Relaxed structures from a DFT study of C on N's site in GaAl7N8 (Cm)

They can include metastable forms and reference structures, such as a clean host or a free molecule. Learned potentials proposed many of the starting structures, and made any amorphous part.

A periodic cell (Al28CGa4N31, charge +4, net moment 1 μB), relaxed in DD-RSH-CAM:
64
Lattice="-5.0094 -6.2314 -5.3961 5.0094 -6.2314 5.3961 -5.0098 -6.2314 5.3975" pbc="T T T"
Al -5.001 -7.79 -2.721
Al -2.564 -6.218 -2.047
N -4.364 -9.33 -1.846
Al -2.455 -9.343 -1.811
N -4.406 -6.204 -1.815
Al -2.485 -3.131 -1.785
Ga -5.112 -9.556 -0.146
N -1.77 -9.412 -0.053
Ga -9.993 -12.462 0.02
Al -4.975 -12.461 0.024
N -6.877 -12.447 0.007
N -1.917 -12.449 -0.008
N -6.999 -9.323 -0.008
N -1.869 -3.103 -0.004
C -3.49 -7.536 0.786
Al -7.489 -10.914 0.893
N -4.365 -10.899 0.914
Al -2.461 -10.899 0.891
N 0.671 -10.891 0.918
N 0.431 -7.818 0.914
N -4.646 -7.686 0.913
N 0.628 -4.61 0.923
N 0.648 -1.578 0.922
Al -1.58 -7.92 0.973
Al -2.55 -4.46 1.014
N -6.888 -14.011 2.703
Al -4.987 -14.017 2.673
N -1.873 -14.012 2.685
N -6.879 -10.889 2.697
Al -4.986 -10.875 2.681
N -1.877 -10.876 2.687
Al 0.01 -10.851 2.655
N -1.87 -4.666 2.703
Al 0.03 -4.671 2.684
N -1.773 -7.786 2.782
Al -5.116 -7.771 2.93
Al 0.123 -7.764 2.86
N -4.372 -15.582 3.53
N -4.372 -12.446 3.502
Al -2.477 -12.448 3.515
Al -2.499 -15.544 3.563
N 0.661 -9.363 3.58
N -4.405 -9.328 3.595
Al -2.486 -9.34 3.6
N -4.363 -6.227 3.554
Al -2.458 -6.228 3.609
N 0.634 -6.176 3.625
Al 2.515 -6.182 3.611
Al -0.149 -12.215 5.244
Al -4.884 -15.704 5.291
Ga -4.715 -12.38 5.33
N -1.991 -12.44 5.379
Al -4.975 -9.321 5.412
N -1.931 -9.343 5.393
Ga 0.004 -9.292 5.395
Al -2.502 -14.012 6.311
N 0.631 -10.931 6.291
Al -2.491 -10.847 6.328
Al -2.477 -7.784 6.273
N 0.648 -7.744 6.311
Al 2.535 -7.75 6.287
N -1.949 -14.007 8.1
N -1.875 -10.896 8.086
Al 0.007 -10.917 8.086

A periodic cell (Al28CGa4N31, charge +3), relaxed in DD-RSH-CAM:
64
Lattice="-5.0094 -6.2314 -5.3961 5.0094 -6.2314 5.3961 -5.0098 -6.2314 5.3975" pbc="T T T"
Ga -5.011 -6.236 -5.354
Al -5.053 -7.79 -2.718
Al -2.635 -6.186 -1.999
N -4.388 -9.344 -1.854
N -4.491 -6.189 -1.908
Al -2.48 -9.349 -1.791
Al -2.515 -3.152 -1.783
Ga -5.116 -9.638 -0.173
N -6.921 -12.467 0.01
N -1.822 -9.488 -0.015
N -6.964 -9.347 -0.008
N -1.901 -3.101 0.001
C -2.309 -6.395 0.07
Al -0.002 -3.163 0.051
N -3.405 -7.046 0.457
Al -2.498 -10.966 0.912
Al -7.519 -10.924 0.901
N -4.396 -10.936 0.944
N 0.638 -10.896 0.917
N 0.586 -4.714 0.911
N 0.596 -1.617 0.919
N 0.581 -7.888 0.96
Al -2.626 -4.492 0.961
Al -2.008 -8.068 1.063
N -6.935 -14.003 2.723
Al -5.027 -14.02 2.715
N -1.926 -14.035 2.697
N -6.905 -10.892 2.679
Al -5.021 -10.921 2.726
N -1.94 -10.907 2.707
Al -0.047 -10.859 2.656
N -1.913 -4.683 2.682
Al -0.009 -4.709 2.67
N -1.82 -7.852 2.834
Al 0.076 -7.807 2.798
Al -5.14 -7.797 3.079
N -4.38 -6.234 3.548
N -4.418 -15.589 3.578
Al -2.539 -15.571 3.567
N -4.42 -12.474 3.605
Al -2.492 -12.483 3.6
N -4.427 -9.366 3.62
N 0.627 -9.376 3.595
Al -2.478 -6.251 3.598
N 0.591 -6.217 3.626
Al 2.478 -6.202 3.617
Al -2.521 -9.387 3.652
Al 0.021 -12.263 5.267
Al -4.935 -15.661 5.357
Ga -4.974 -12.54 5.425
N -1.858 -12.498 5.418
N -1.997 -9.37 5.433
Ga -0.064 -9.285 5.406
Al -0.014 -6.266 5.419
N 3.062 -6.261 5.394
Al -2.493 -14.034 6.315
Al -2.499 -10.931 6.327
N 0.541 -10.845 6.33
Al -2.527 -7.803 6.303
Al 2.49 -7.78 6.303
N 0.6 -7.743 6.342
N -1.915 -14.026 8.11
N -1.924 -10.913 8.111
Al -0.041 -10.904 8.102

A periodic cell (Al28CGa4N31, charge +2, net moment 3 μB), relaxed in DD-RSH-CAM:
64
Lattice="-5.0094 -6.2314 -5.3961 5.0094 -6.2314 5.3961 -5.0098 -6.2314 5.3975" pbc="T T T"
Al -5.02 -7.814 -2.711
Al -2.596 -6.231 -2.049
Al -2.499 -9.352 -1.808
N -4.387 -9.345 -1.839
N -4.432 -6.231 -1.808
Al -2.499 -3.11 -1.808
N -6.918 -12.462 0.002
Ga -5.021 -9.365 -0.018
N -1.902 -9.362 -0.002
N -6.961 -9.339 0
Al -5.009 -6.231 0.004
C -1.914 -6.231 0.001
N -1.902 -3.1 -0.002
Al -7.517 -10.896 0.874
N -4.397 -10.935 0.915
Al -2.509 -10.936 0.902
N 0.615 -10.875 0.918
N -4.406 -7.763 0.923
N 0.621 -7.832 0.928
N 0.621 -4.63 0.928
N 0.615 -1.587 0.918
Al -2.58 -7.999 1.029
Al -2.58 -4.463 1.029
N -6.906 -14.026 2.686
Al -5.001 -14.028 2.689
N -1.902 -14.026 2.694
N -6.906 -10.899 2.686
Al -5.001 -10.897 2.689
N -1.902 -10.899 2.694
Al -0.011 -10.879 2.685
Al -5.02 -7.781 2.724
N -1.898 -7.804 2.722
Al 0.009 -7.79 2.712
N -1.898 -4.658 2.722
Al 0.009 -4.671 2.712
N -4.377 -12.462 3.538
N -4.421 -15.576 3.597
Al -2.521 -15.552 3.617
Al -2.457 -12.463 3.576
Al -2.521 -9.373 3.617
N -4.421 -9.349 3.597
N 0.622 -9.348 3.557
N -4.388 -6.231 3.559
Al -2.501 -6.231 3.603
N 0.583 -6.231 3.591
Al 2.489 -6.231 3.592
Al -4.999 -15.588 5.396
Ga -4.734 -12.463 5.392
N -1.917 -12.462 5.402
N -1.952 -9.354 5.396
Al -4.999 -9.337 5.396
Ga -0.011 -9.328 5.378
Ga -5.01 -6.231 5.395
Al 0 -6.231 5.394
N 3.059 -6.231 5.384
Al -2.47 -14.033 6.32
Al -2.47 -10.892 6.32
N 0.604 -10.931 6.319
Al -2.507 -7.797 6.27
N 0.612 -7.758 6.312
Al 2.5 -7.758 6.298
N -1.901 -14.017 8.105
N -1.901 -10.908 8.106
Al -0.01 -10.912 8.12

A periodic cell (Al28CGa4N31, charge +1, net moment 2 μB), relaxed in DD-RSH-CAM:
64
Lattice="-5.0094 -6.2314 -5.3961 5.0094 -6.2314 5.3961 -5.0098 -6.2314 5.3975" pbc="T T T"
Al -5.012 -7.804 -2.711
Al -2.541 -6.231 -1.97
N -4.382 -9.343 -1.841
Al -2.491 -9.334 -1.807
N -4.435 -6.231 -1.828
Al -2.491 -3.128 -1.807
C -1.989 -6.231 -0.079
N -6.916 -12.462 0.005
Ga -5.012 -9.351 -0.013
N -6.962 -9.33 0.001
N -1.905 -9.335 0.009
Al -4.993 -6.231 -0.01
N -1.905 -3.127 0.009
Al -7.517 -10.893 0.876
N -4.396 -10.933 0.914
Al -2.509 -10.917 0.903
N 0.609 -10.869 0.909
N -4.401 -7.758 0.929
N 0.614 -7.823 0.928
N 0.614 -4.639 0.928
N 0.609 -1.593 0.909
Al -2.541 -7.891 1.02
Al -2.541 -4.571 1.02
N -6.907 -14.034 2.655
Al -5.01 -14.025 2.686
N -1.903 -14.025 2.693
N -6.907 -10.89 2.655
Al -5.01 -10.9 2.685
N -1.903 -10.899 2.693
Al -0.003 -10.89 2.685
Al -5.015 -7.783 2.721
N -1.895 -7.81 2.748
Al 0.007 -7.792 2.717
N -1.895 -4.652 2.747
Al 0.007 -4.67 2.717
N -4.379 -12.462 3.541
N -4.422 -15.572 3.597
Al -2.518 -15.555 3.614
Al -2.464 -12.462 3.579
N -4.422 -9.354 3.597
Al -2.518 -9.37 3.615
N 0.628 -9.351 3.555
N -4.383 -6.231 3.561
Al -2.491 -6.231 3.611
N 0.588 -6.231 3.595
Al 2.492 -6.231 3.597
Al -5.006 -15.577 5.396
Ga -4.833 -12.463 5.389
N -1.906 -12.462 5.401
N -1.952 -9.363 5.397
Al -5.005 -9.348 5.396
Ga -0.002 -9.342 5.383
Al 0.003 -6.231 5.397
N 3.056 -6.231 5.391
Ga 5.006 -6.231 5.393
Al -2.479 -14.024 6.319
Al -2.479 -10.901 6.319
N 0.608 -10.936 6.325
Al -2.508 -7.801 6.272
N 0.613 -7.76 6.31
Al 2.5 -7.777 6.299
N -1.901 -14.018 8.11
N -1.901 -10.908 8.11
Al -0.005 -10.91 8.117

A periodic cell (Al28CGa4N31, net moment 1 μB), relaxed in DD-RSH-CAM:
64
Lattice="-5.0094 -6.2314 -5.3961 5.0094 -6.2314 5.3961 -5.0098 -6.2314 5.3975" pbc="T T T"
Al -5.009 -7.794 -2.712
Al -2.516 -6.258 -1.897
N -4.381 -9.337 -1.841
Al -2.484 -9.344 -1.809
N -4.429 -6.231 -1.829
Al -2.491 -3.128 -1.81
Ga -5.032 -9.357 -0.013
N -1.915 -9.368 0
N -6.982 -9.334 -0.006
Al -0.011 -9.332 -0.008
C -1.983 -6.273 -0.024
Al -4.98 -6.241 -0.008
N -1.899 -3.1 0.001
Al -7.523 -10.899 0.88
N -4.404 -10.941 0.906
Al -2.51 -10.915 0.896
N 0.605 -10.862 0.903
Al -2.568 -7.85 0.941
N -4.449 -7.785 0.932
N 0.595 -7.792 0.901
N 0.641 -4.607 0.93
N 0.614 -1.579 0.906
Al -2.469 -4.622 0.964
N -6.902 -14.043 2.649
Al -5.005 -14.017 2.684
N -1.9 -14.024 2.691
N -6.912 -10.904 2.661
Al -5.013 -10.908 2.682
N -1.901 -10.903 2.688
Al -0.001 -10.897 2.682
Al -5.027 -7.792 2.707
N -1.911 -7.815 2.719
Al -0.011 -7.788 2.687
Al 0.014 -4.662 2.705
N -1.888 -4.649 2.739
N -4.37 -12.457 3.534
N 0.624 -9.346 3.54
N -4.386 -6.234 3.548
N -4.425 -15.573 3.587
Al -2.522 -15.562 3.6
Al -2.473 -12.46 3.584
N -4.426 -9.355 3.592
Al -2.517 -9.363 3.593
Al -2.489 -6.236 3.586
N 0.586 -6.231 3.584
Al 2.49 -6.233 3.587
N -1.895 -12.457 5.393
Ga -4.966 -12.395 5.374
N -1.943 -9.357 5.382
Al -5.001 -9.335 5.394
Ga 0.009 -9.35 5.377
N -1.909 -6.231 5.387
Al -0.001 -6.234 5.387
N 3.052 -6.233 5.385
Al -2.501 -14.008 6.299
Al -2.481 -10.9 6.303
N 0.637 -10.939 6.31
Al -2.501 -7.797 6.27
N 0.615 -7.76 6.302
Al 2.505 -7.781 6.293
N -1.915 -14.019 8.099
N -1.892 -10.913 8.096
Al 0.007 -10.91 8.094
Ga -0.006 -12.454 10.78

A periodic cell (Al28CGa4N31, charge -1), relaxed in DD-RSH-CAM:
64
Lattice="-5.0094 -6.2314 -5.3961 5.0094 -6.2314 5.3961 -5.0098 -6.2314 5.3975" pbc="T T T"
Al -5.009 -7.791 -2.704
N -4.381 -9.342 -1.838
Al -2.481 -9.337 -1.798
N -4.442 -6.23 -1.832
Al -2.519 -6.231 -1.825
Al -2.481 -3.125 -1.797
Ga -5.018 -9.351 -0.002
N -1.906 -9.378 0.008
N -6.968 -9.342 -0.007
Al -0.001 -9.335 0.007
Al -4.948 -6.231 0.003
C -1.975 -6.231 -0.005
Ga -0.04 -6.231 -0.002
N -1.906 -3.084 0.007
Al 0 -3.127 0.008
Al -7.514 -10.902 0.89
N -4.398 -10.943 0.915
Al -2.504 -10.908 0.906
N 0.612 -10.873 0.911
N -4.422 -7.785 0.939
Al -2.51 -7.804 0.912
N 0.646 -7.833 0.929
Al -2.51 -4.658 0.912
N 0.646 -4.629 0.93
N 0.613 -1.589 0.912
N -6.907 -14.03 2.665
Al -5.008 -14.008 2.701
N -1.899 -14.025 2.698
N -6.907 -10.895 2.664
Al -5.009 -10.917 2.701
N -1.899 -10.899 2.698
Al 0 -10.902 2.691
Al -5.013 -7.795 2.707
N -1.897 -7.815 2.727
Al 0.004 -7.795 2.691
Al 0.004 -4.668 2.692
N -1.897 -4.647 2.727
N -4.351 -12.462 3.541
N -4.422 -15.571 3.601
Al -2.516 -15.569 3.596
Al -2.469 -12.462 3.603
N -4.421 -9.355 3.601
Al -2.516 -9.356 3.597
N 0.628 -9.352 3.558
N -4.385 -6.231 3.554
Al -2.482 -6.231 3.577
N 0.589 -6.231 3.596
Al 2.494 -6.231 3.595
N -1.875 -12.462 5.403
N -1.958 -9.351 5.39
Ga -0.008 -9.342 5.394
N -1.91 -6.231 5.388
Al -0.004 -6.231 5.395
N 3.05 -6.231 5.397
Ga 5.005 -6.231 5.391
Al -2.485 -14.012 6.305
Al -2.485 -10.913 6.305
N 0.587 -10.909 6.334
Al -2.504 -7.791 6.287
N 0.612 -7.751 6.311
Al 2.505 -7.786 6.303
N -1.9 -14.014 8.11
N -1.9 -10.911 8.11
Al -0.004 -10.899 8.103

A periodic cell (Al28CGa4N31, net moment 1 μB), relaxed in DD-RSH-CAM:
64
Lattice="-5.0094 -6.2314 -5.3961 5.0094 -6.2314 5.3961 -5.0098 -6.2314 5.3975" pbc="T T T"
Al -5.01 -7.798 -2.708
Al -2.529 -6.261 -1.898
N -4.38 -9.338 -1.834
Al -2.484 -9.341 -1.803
N -4.436 -6.232 -1.829
Al -2.489 -3.134 -1.802
Ga -5.029 -9.357 -0.007
N -6.976 -9.337 0.002
N -1.914 -9.341 0.01
Al -0.003 -9.324 0.002
C -1.938 -6.262 -0.044
Al -4.982 -6.239 -0.005
N -1.902 -3.127 0.011
Al -7.521 -10.9 0.889
N -4.4 -10.939 0.913
Al -2.509 -10.908 0.905
N 0.605 -10.862 0.907
N -4.449 -7.78 0.941
N 0.616 -7.799 0.915
N 0.653 -4.612 0.94
N 0.613 -1.584 0.91
Al -2.58 -7.832 0.962
Al -2.501 -4.636 0.99
N -6.9 -14.044 2.655
Al -4.999 -14.013 2.694
N -1.896 -14.031 2.696
N -6.91 -10.907 2.67
Al -5.006 -10.915 2.693
N -1.896 -10.897 2.692
Al 0 -10.897 2.686
Al -5.028 -7.793 2.72
N -1.908 -7.808 2.724
Al -0.002 -7.789 2.693
N -1.888 -4.655 2.747
Al 0.018 -4.665 2.708
N -4.348 -12.46 3.533
N 0.626 -9.348 3.549
N -4.422 -15.573 3.596
Al -2.519 -15.564 3.609
Al -2.465 -12.461 3.588
N -4.423 -9.356 3.6
Al -2.516 -9.363 3.6
N -4.384 -6.235 3.558
Al -2.486 -6.236 3.602
N 0.588 -6.232 3.594
Al 2.491 -6.234 3.596
N -1.889 -12.458 5.4
Ga -4.965 -12.405 5.378
N -1.942 -9.356 5.387
Al -4.998 -9.349 5.404
Ga 0.006 -9.348 5.385
N -1.907 -6.233 5.399
Al 0.002 -6.235 5.395
N 3.053 -6.232 5.395
Ga 5.005 -6.225 5.391
Al -2.495 -14.009 6.309
Al -2.478 -10.902 6.311
N 0.622 -10.937 6.324
Al -2.501 -7.8 6.277
N 0.617 -7.761 6.309
Al 2.505 -7.788 6.303
N -1.912 -14.021 8.113
N -1.892 -10.913 8.111
Al 0.002 -10.909 8.109

A periodic cell (Al28CGa4N31, charge +3), relaxed in DD-RSH-CAM:
64
Lattice="-5.0094 -6.2314 -5.3961 5.0094 -6.2314 5.3961 -5.0098 -6.2314 5.3975" pbc="T T T"
Al -5.048 -7.791 -2.72
Al -2.6 -6.256 -1.99
N -4.387 -9.346 -1.858
N -4.481 -6.193 -1.909
Al -2.483 -9.357 -1.801
Al -2.514 -3.171 -1.772
Ga -5.116 -9.615 -0.174
N -6.92 -12.469 0.016
Ga -0.001 -12.462 0.044
N -1.831 -9.488 -0.02
N -6.969 -9.336 0.014
Al -0.006 -3.15 0.048
N -1.902 -3.125 0.016
C -2.386 -6.329 0.05
N -3.45 -7.071 0.457
Al -2.5 -10.974 0.907
Al -7.518 -10.928 0.914
N -4.398 -10.927 0.934
N 0.638 -10.883 0.915
N 0.521 -7.853 0.943
N 0.596 -4.69 0.919
N 0.599 -1.612 0.915
Al -2.592 -4.533 1.015
Al -2.037 -8.09 1.072
N -6.922 -14.044 2.685
Al -5.022 -14.03 2.7
N -1.922 -14.036 2.7
N -6.907 -10.919 2.696
Al -5.024 -10.914 2.713
N -1.931 -10.904 2.699
Al -0.033 -10.862 2.656
N -1.902 -4.667 2.739
Al -0.007 -4.705 2.682
N -1.833 -7.845 2.831
Al 0.061 -7.8 2.8
Al -5.137 -7.788 3.065
N -4.415 -15.584 3.582
Al -2.537 -15.564 3.587
N -4.408 -12.47 3.574
Al -2.48 -12.48 3.586
N -4.429 -9.362 3.613
Al -2.521 -9.392 3.649
N 0.628 -9.37 3.585
N -4.384 -6.229 3.56
Al -2.484 -6.243 3.611
N 0.592 -6.218 3.625
Al 2.478 -6.211 3.62
Al 0.015 -12.262 5.268
Al -4.948 -15.657 5.351
Ga -4.914 -12.484 5.389
N -1.869 -12.493 5.415
N -1.986 -9.376 5.42
Ga -0.047 -9.29 5.407
Al -0.014 -6.264 5.417
N 3.063 -6.269 5.396
Al -2.502 -14.025 6.322
Al -2.488 -10.921 6.331
N 0.55 -10.847 6.336
Al -2.522 -7.813 6.29
Al 2.494 -7.794 6.304
N 0.609 -7.74 6.333
N -1.921 -14.034 8.112
N -1.921 -10.923 8.114
Al -0.037 -10.903 8.105

A periodic cell (Al28CGa4N31, charge +5), relaxed in r2SCAN:
64
Lattice="-5.0094 -6.2314 -5.3961 5.0094 -6.2314 5.3961 -5.0098 -6.2314 5.3975" pbc="T T T"
Al -5.019 -7.802 -2.728
Al -2.631 -6.227 -2.164
N -4.371 -9.327 -1.842
Al -2.473 -9.35 -1.809
N -4.437 -6.209 -1.819
Al -2.487 -3.132 -1.785
Ga -5.087 -9.536 -0.128
N -1.793 -9.433 -0.053
Ga -9.999 -12.471 0.017
N -6.882 -12.451 0.011
Al -4.985 -12.457 0.025
N -6.982 -9.318 0.004
N -1.878 -3.109 -0.005
C -3.362 -7.316 0.658
Al -7.483 -10.913 0.885
N -4.372 -10.898 0.926
Al -2.477 -10.915 0.895
N 0.673 -10.894 0.918
N 0.394 -7.819 0.914
N -4.468 -7.669 0.913
N 0.62 -4.611 0.93
N 0.646 -1.585 0.922
Al -1.555 -8.015 1.03
Al -2.62 -4.358 1.082
N -6.892 -14.022 2.708
Al -4.993 -14.029 2.672
N -1.882 -14.026 2.678
N -6.887 -10.893 2.704
Al -4.998 -10.877 2.691
N -1.886 -10.878 2.686
Al -0.005 -10.848 2.65
N -1.873 -4.674 2.71
Al 0.023 -4.675 2.698
N -1.793 -7.791 2.802
Al -5.092 -7.777 2.896
Al 0.118 -7.756 2.881
N -4.368 -15.584 3.529
N -4.376 -12.455 3.5
Al -2.468 -12.459 3.49
Al -2.493 -15.544 3.581
Al -2.506 -9.353 3.604
N 0.657 -9.364 3.576
N -4.41 -9.336 3.593
N -4.367 -6.229 3.552
Al -2.475 -6.227 3.62
N 0.635 -6.173 3.632
Al 2.517 -6.188 3.612
Al -0.168 -12.219 5.245
Al -4.892 -15.722 5.28
Ga -4.511 -12.394 5.338
N -2.024 -12.453 5.386
Al -4.987 -9.322 5.406
N -1.939 -9.35 5.391
Ga -0.013 -9.283 5.386
N 3.09 -6.221 5.387
Al -2.488 -14.032 6.33
N 0.598 -10.931 6.294
Al -2.485 -10.834 6.35
Al -2.482 -7.79 6.263
N 0.642 -7.745 6.31
Al 2.528 -7.745 6.282
N -1.936 -14.011 8.097
N -1.881 -10.898 8.098
Al -0.007 -10.92 8.101

A periodic cell (Al28CGa4N31, charge +4, atomic moments summing to 0.4 μB), relaxed in r2SCAN:
64
Lattice="-5.0094 -6.2314 -5.3961 5.0094 -6.2314 5.3961 -5.0098 -6.2314 5.3975" pbc="T T T"
Al -5 -7.788 -2.717
Al -2.554 -6.22 -2.022
N -4.363 -9.328 -1.841
Al -2.458 -9.349 -1.811
N -4.401 -6.21 -1.808
Al -2.483 -3.125 -1.789
Ga -5.114 -9.547 -0.138
N -1.775 -9.413 -0.053
Ga -9.997 -12.465 0.016
Al -4.976 -12.459 0.021
N -6.875 -12.446 0.008
N -1.92 -12.449 -0.009
N -7.004 -9.322 -0.004
N -1.866 -3.1 -0.009
C -3.446 -7.524 0.771
Al -7.489 -10.919 0.901
N -4.364 -10.896 0.917
Al -2.463 -10.897 0.896
N 0.668 -10.893 0.922
N 0.444 -7.818 0.914
N -4.615 -7.681 0.911
N 0.62 -4.611 0.922
N 0.648 -1.577 0.923
Al -1.579 -7.897 0.956
Al -2.54 -4.472 1.005
N -6.885 -14.016 2.708
Al -4.988 -14.024 2.675
N -1.874 -14.009 2.688
N -6.876 -10.888 2.703
Al -4.985 -10.868 2.684
N -1.879 -10.882 2.692
Al 0.009 -10.863 2.662
N -1.867 -4.67 2.704
Al 0.028 -4.671 2.692
N -1.781 -7.782 2.777
Al -5.112 -7.77 2.903
Al 0.121 -7.766 2.852
N -4.372 -15.582 3.534
Al -2.482 -12.45 3.531
N -4.381 -12.447 3.505
Al -2.497 -15.546 3.56
N 0.659 -9.366 3.577
N -4.4 -9.323 3.589
Al -2.487 -9.34 3.595
N -4.363 -6.226 3.55
Al -2.463 -6.226 3.612
N 0.633 -6.179 3.624
Al 2.515 -6.183 3.607
Al -4.884 -15.701 5.298
Ga -4.78 -12.37 5.326
Al -0.14 -12.235 5.257
N -1.983 -12.442 5.381
Al -4.974 -9.315 5.405
N -1.934 -9.342 5.392
Ga 0.002 -9.297 5.394
Al -2.515 -14.002 6.303
Al -2.494 -10.858 6.319
N 0.636 -10.936 6.293
Al -2.477 -7.778 6.278
Al 2.534 -7.753 6.29
N 0.646 -7.746 6.311
N -1.952 -14.004 8.092
N -1.877 -10.898 8.08
Al 0.009 -10.914 8.086
